Relaxed structures: P-43m Cu3TaS4(110) on R-3m NaScO2(0001)

2 cells of Cu3TaS4(110) on 10 of NaScO2(0001), with [001] along [1-100]; the film is strained by +2.4% and +0.3% in the plane and −1.0% along its normal. The learned potential PET-MAD placed the film on the substrate, for up to three pairs of terminations. DFT then relaxed up to 6 Å on each side of the interface, with the rest of the substrate held and the rest of the film rigid, and the same atoms of each slab alone.

The interface (30 Cu, 40 Na, 80 O, 40 S, 40 Sc and 10 Ta atoms), relaxed in r2SCAN+rVV10:
240
Lattice="-4.7325 -2.7323 0 7.8875 -13.6615 0 0 0 56" pbc="T T F"
Na 3.101 -12.785 7.441
Na 1.524 -10.053 7.441
Na -0.054 -7.321 7.441
Na -1.631 -4.588 7.441
Na -3.209 -1.856 7.441
O 4.692 -13.686 8.743
O 3.115 -10.953 8.743
O 1.537 -8.221 8.743
O -0.04 -5.489 8.743
O -1.618 -2.756 8.743
O 1.609 -13.643 8.84
O 0.031 -10.911 8.84
O -1.546 -8.179 8.84
O -3.124 -5.447 8.84
O -4.701 -2.714 8.84
Sc 4.755 -11.827 9.805
Sc 3.178 -9.094 9.805
Sc 1.6 -6.362 9.805
Sc 0.023 -3.63 9.805
Sc -1.555 -0.897 9.805
Sc 3.14 -14.58 9.928
Sc 1.562 -11.847 9.928
Sc -0.015 -9.115 9.928
Sc -1.593 -6.383 9.928
Sc -3.17 -3.65 9.928
O 6.29 -12.763 10.966
O 3.175 -12.74 10.991
O 1.597 -10.008 10.991
O 4.713 -10.031 10.966
O 0.02 -7.276 10.991
O 3.135 -7.298 10.966
O 1.558 -4.566 10.966
O -1.558 -4.544 10.991
O -3.135 -1.811 10.991
O -0.02 -1.834 10.966
Na 4.741 -13.658 12.516
Na 3.164 -10.926 12.516
Na 6.302 -10.935 12.534
Na 1.586 -8.194 12.516
Na 4.724 -8.202 12.534
Na 0.009 -5.462 12.516
Na 3.147 -5.47 12.534
Na -1.569 -2.729 12.516
Na 1.569 -2.738 12.534
Na -0.008 -0.005 12.534
O 3.155 -14.572 14.103
O 1.578 -11.84 14.103
O 4.732 -11.84 14.103
O 0 -9.108 14.103
O 3.155 -9.108 14.103
O -1.578 -6.375 14.103
O 1.578 -6.375 14.103
O -3.155 -3.643 14.103
O 0 -3.643 14.103
O -1.578 -0.911 14.103
Sc 3.155 -12.751 15.213
Sc 6.31 -12.751 15.213
Sc 1.578 -10.018 15.213
Sc 4.732 -10.018 15.213
Sc 0 -7.286 15.213
Sc 3.155 -7.286 15.213
Sc -1.577 -4.554 15.213
Sc 1.578 -4.554 15.213
Sc -3.155 -1.821 15.213
Sc 0 -1.821 15.213
O 4.732 -13.661 16.323
O 3.155 -10.929 16.323
O 6.31 -10.929 16.323
O 1.578 -8.197 16.323
O 4.732 -8.197 16.323
O 0 -5.465 16.323
O 3.155 -5.465 16.323
O -1.578 -2.732 16.323
O 1.578 -2.732 16.323
O 0 0 16.323
Na 3.155 -14.572 17.89
Na 1.578 -11.84 17.89
Na 4.732 -11.84 17.89
Na 0 -9.108 17.89
Na 3.155 -9.108 17.89
Na -1.578 -6.375 17.89
Na 1.578 -6.375 17.89
Na -3.155 -3.643 17.89
Na 0 -3.643 17.89
Na -1.578 -0.911 17.89
O 3.155 -12.751 19.456
O 6.31 -12.751 19.456
O 1.578 -10.018 19.456
O 4.732 -10.018 19.456
O 0 -7.286 19.456
O 3.155 -7.286 19.456
O -1.577 -4.554 19.456
O 1.578 -4.554 19.456
O -3.155 -1.821 19.456
O 0 -1.821 19.456
Sc 4.732 -13.661 20.566
Sc 3.155 -10.929 20.566
Sc 6.31 -10.929 20.566
Sc 1.578 -8.197 20.566
Sc 4.732 -8.197 20.566
Sc 0 -5.465 20.566
Sc 3.155 -5.465 20.566
Sc -1.578 -2.732 20.566
Sc 1.577 -2.732 20.566
Sc 0 0 20.566
O 3.155 -14.572 21.676
O 1.578 -11.84 21.676
O 4.732 -11.84 21.676
O 0 -9.108 21.676
O 3.155 -9.108 21.676
O -1.578 -6.375 21.676
O 1.578 -6.375 21.676
O -3.155 -3.643 21.676
O 0 -3.643 21.676
O -1.578 -0.911 21.676
Na 3.137 -12.761 23.236
Na 6.322 -12.755 23.23
Na 4.732 -10.005 23.245
Na -0.013 -7.304 23.245
Na 1.571 -4.545 23.241
Na 1.573 -10.014 23.264
Na 3.169 -7.29 23.253
Na -1.59 -4.538 23.258
Na -3.153 -1.842 23.256
Na 0.019 -1.82 23.257
O 4.702 -13.667 24.777
O 1.575 -13.634 24.822
O 3.14 -10.912 24.827
O -1.573 -8.196 24.835
O 1.572 -8.228 24.835
O -0.011 -5.472 24.805
O -1.58 -2.754 24.818
O -4.707 -2.728 24.83
O 0.011 -10.932 24.882
O -3.143 -5.467 24.854
Sc 4.729 -11.863 25.829
Sc 3.163 -14.609 25.933
Sc 1.566 -6.399 25.852
Sc -1.581 -6.342 25.906
Sc -0.014 -3.615 25.929
Sc -1.56 -0.927 25.883
Sc 1.581 -11.818 25.958
Sc -0.014 -9.123 26.02
Sc 3.16 -9.101 25.959
Sc -3.173 -3.651 26.051
O 6.253 -12.743 26.917
O 4.783 -15.448 27.014
O 3.159 -12.745 27.044
O -0.014 -7.269 27.03
O 3.096 -7.274 26.987
O 1.556 -4.608 27.03
O -1.536 -4.534 27.048
O -0.05 -1.841 26.972
O 4.765 -10.094 27.084
O 1.639 -9.995 27.066
Cu 6.169 -10.941 28.166
Cu 2.77 -5.236 28.303
Na 4.824 -13.674 28.462
Na 3.124 -10.988 28.625
Na 1.692 -8.165 28.564
Na -0.156 -5.529 28.571
Na -1.5 -2.644 28.588
S 2.572 -14.703 29.686
S -0.722 -8.513 29.887
S 0.185 -4.949 31.337
Ta 6.032 -12.665 31.438
Ta 2.306 -5.926 31.426
S -2.09 -1.3 31.422
S 3.923 -11.729 31.506
Cu 3.669 -14.022 31.628
S 2.015 -8.18 31.659
Cu -0.075 -7.228 31.727
Cu 1.133 -4.188 33.318
Cu -0.876 -0.767 33.343
S 2.41 -14.814 33.385
S 0.517 -11.364 33.422
Cu 5.072 -11.001 33.382
S -1.48 -7.903 33.414
S -3.466 -4.543 33.395
Cu 3.163 -7.481 33.492
S 3.883 -11.615 35.285
Cu 1.711 -10.681 35.289
Ta 4.072 -9.317 35.284
S 1.979 -8.34 35.284
S -0.06 -4.785 35.285
Cu -2.233 -3.85 35.289
Ta 0.129 -2.486 35.284
S -1.964 -1.509 35.284
S 2.465 -14.808 37.216
S 0.491 -11.391 37.17
Cu 5.085 -11.012 37.194
S -1.479 -7.977 37.216
Cu 3.111 -7.599 37.189
S -3.453 -4.561 37.17
Cu 1.141 -4.182 37.194
Cu -0.833 -0.768 37.189
Cu 3.683 -14.096 39.104
Ta 6.044 -12.732 39.099
S 3.951 -11.755 39.099
S 1.911 -8.2 39.1
Cu -0.261 -7.266 39.104
Ta 2.101 -5.902 39.099
S 0.007 -4.924 39.099
S -2.032 -1.369 39.1
S 2.463 -14.807 40.985
S 0.493 -11.393 41.031
Cu 5.083 -11.014 41.005
S -1.481 -7.976 40.985
Cu 3.113 -7.597 41.009
S -3.451 -4.562 41.031
Cu 1.139 -4.183 41.005
Cu -0.831 -0.766 41.009
S 3.883 -11.615 42.915
Cu 1.711 -10.681 42.919
Ta 4.072 -9.317 42.914
S 1.979 -8.34 42.914
S -0.06 -4.785 42.915
Cu -2.233 -3.85 42.919
Ta 0.129 -2.486 42.914
S -1.964 -1.509 42.914
S 0.496 -11.377 44.789
Cu 5.169 -11.01 44.779
Cu 3.063 -7.625 44.836
S -3.448 -4.546 44.789
Cu 1.225 -4.179 44.779
Cu -0.881 -0.794 44.836
S 2.481 -14.838 44.861
S -1.463 -8.007 44.861
S 3.944 -11.692 46.619
S 0 -4.861 46.619
Cu 3.671 -14.017 46.68
S 1.849 -8.147 46.736
Cu -0.273 -7.186 46.68
S -2.095 -1.316 46.736
Ta 6.073 -12.719 46.775
Ta 2.129 -5.888 46.775
Cu 5.215 -10.762 48.173
Cu 1.271 -3.931 48.173
S 2.418 -14.449 48.592
S -1.526 -7.618 48.592

The strained slab of P-43m Cu3TaS4(110) alone (30 Cu, 40 S and 10 Ta atoms), relaxed in r2SCAN+rVV10:
80
Lattice="-4.7325 -2.7323 0 7.8875 -13.6615 0 0 0 32" pbc="T T F"
S 2.423 -14.502 6.5
S -1.521 -7.671 6.5
Cu 5.201 -10.824 6.873
Cu 1.257 -3.992 6.873
Ta 6.08 -12.731 8.334
S 1.863 -8.164 8.341
Ta 2.135 -5.9 8.334
S -2.08 -1.333 8.341
Cu 3.679 -14.037 8.412
Cu -0.266 -7.206 8.411
S 3.951 -11.706 8.47
S 0.007 -4.875 8.47
Cu 3.071 -7.639 10.249
Cu -0.872 -0.808 10.249
S 2.493 -14.848 10.251
S 0.502 -11.397 10.308
Cu 5.163 -11.041 10.321
S -1.451 -8.017 10.251
S -3.441 -4.567 10.308
Cu 1.219 -4.211 10.321
S 3.886 -11.634 12.185
Cu 1.714 -10.7 12.189
Ta 4.075 -9.336 12.184
S 1.982 -8.358 12.184
S -0.058 -4.803 12.185
Cu -2.23 -3.869 12.189
Ta 0.131 -2.505 12.184
S -1.962 -1.527 12.184
S 2.467 -14.827 14.116
S 0.493 -11.41 14.07
Cu 5.088 -11.031 14.093
S -1.476 -7.996 14.116
Cu 3.114 -7.617 14.089
S -3.45 -4.579 14.07
Cu 1.144 -4.2 14.093
Cu -0.83 -0.786 14.089
Cu 3.686 -14.115 16.004
Ta 6.047 -12.751 15.999
S 3.954 -11.774 15.999
S 1.914 -8.219 16
Cu -0.258 -7.284 16.004
Ta 2.103 -5.92 15.999
S 0.01 -4.943 15.999
S -2.03 -1.388 16
S 2.465 -14.825 17.885
S 0.496 -11.411 17.931
Cu 5.086 -11.033 17.904
S -1.478 -7.994 17.885
Cu 3.116 -7.615 17.908
S -3.448 -4.58 17.931
Cu 1.142 -4.202 17.904
Cu -0.828 -0.785 17.908
S 3.886 -11.634 19.815
Cu 1.714 -10.7 19.819
Ta 4.075 -9.336 19.814
S 1.982 -8.358 19.814
S -0.058 -4.803 19.815
Cu -2.23 -3.869 19.819
Ta 0.131 -2.505 19.814
S -1.962 -1.527 19.814
S 0.498 -11.395 21.689
Cu 5.172 -11.029 21.679
Cu 3.066 -7.643 21.736
S -3.445 -4.565 21.689
Cu 1.228 -4.198 21.679
Cu -0.878 -0.812 21.736
S 2.483 -14.856 21.761
S -1.46 -8.025 21.761
S 3.947 -11.71 23.519
S 0.003 -4.879 23.519
Cu 3.674 -14.036 23.58
S 1.851 -8.165 23.636
Cu -0.27 -7.205 23.58
S -2.092 -1.335 23.636
Ta 6.076 -12.738 23.675
Ta 2.132 -5.907 23.675
Cu 5.217 -10.78 25.072
Cu 1.274 -3.949 25.072
S 2.42 -14.468 25.491
S -1.523 -7.637 25.491
